Relaxed surfaces of YNaCaCdF8 (Pmmm)

Miller indices refer to the conventional cell with roughly a = 5.4 Å, b = 5.4 Å, c = 5.4 Å. A slab's termination, or an adsorbate's site, needn't be the most stable one. Unless it was free, the lattice is the bulk crystal's, which may come from another functional.

A (111) slab (4 Ca, 4 Cd, 32 F, 4 Na and 4 Y atoms), relaxed in r2SCAN:
48
Lattice="7.6252 0 0 3.8066 6.6292 0 0 0 26.3328" pbc="T T F"
F 9.476 3.584 7.645
F 7.759 6.455 7.636
F 5.822 3.41 7.692
F 11.325 6.52 7.684
Na 1.879 1.083 8.422
Ca 5.751 1.076 8.475
Cd 3.796 4.475 8.492
Y 7.661 4.458 8.568
F 7.636 2.278 9.247
F 3.839 2.266 9.259
F 5.776 5.514 9.284
F 9.468 5.545 9.381
F 5.691 1.229 10.803
F 3.858 4.379 10.829
F 7.577 4.395 10.799
F 1.955 1.163 10.864
Y 3.817 2.245 11.577
Cd 7.632 2.226 11.61
Ca 5.715 5.563 11.618
Na 9.541 5.565 11.651
F 5.681 3.321 12.346
F 3.802 0.102 12.371
F 1.948 3.29 12.373
F 7.662 0.065 12.459
F 3.794 2.229 13.874
F 7.654 2.192 13.962
F 5.689 5.633 13.96
F 9.581 5.603 13.987
Cd 3.824 0.069 14.722
Na 5.721 3.359 14.682
Ca 9.548 3.361 14.715
Y 7.639 0.05 14.756
F 1.876 1.132 15.469
F 5.765 1.065 15.53
F 3.78 4.545 15.503
F 7.686 4.529 15.534
F 5.794 3.379 16.952
F 9.487 3.41 17.049
F 3.82 0.016 17.086
F 7.617 0.029 17.074
Cd 3.841 4.449 17.841
Y 7.602 4.466 17.765
Na 1.952 1.212 17.91
Ca 5.705 1.219 17.858
F 3.938 2.404 18.648
F 9.441 5.514 18.64
F 7.503 2.469 18.697
F 5.786 5.339 18.688
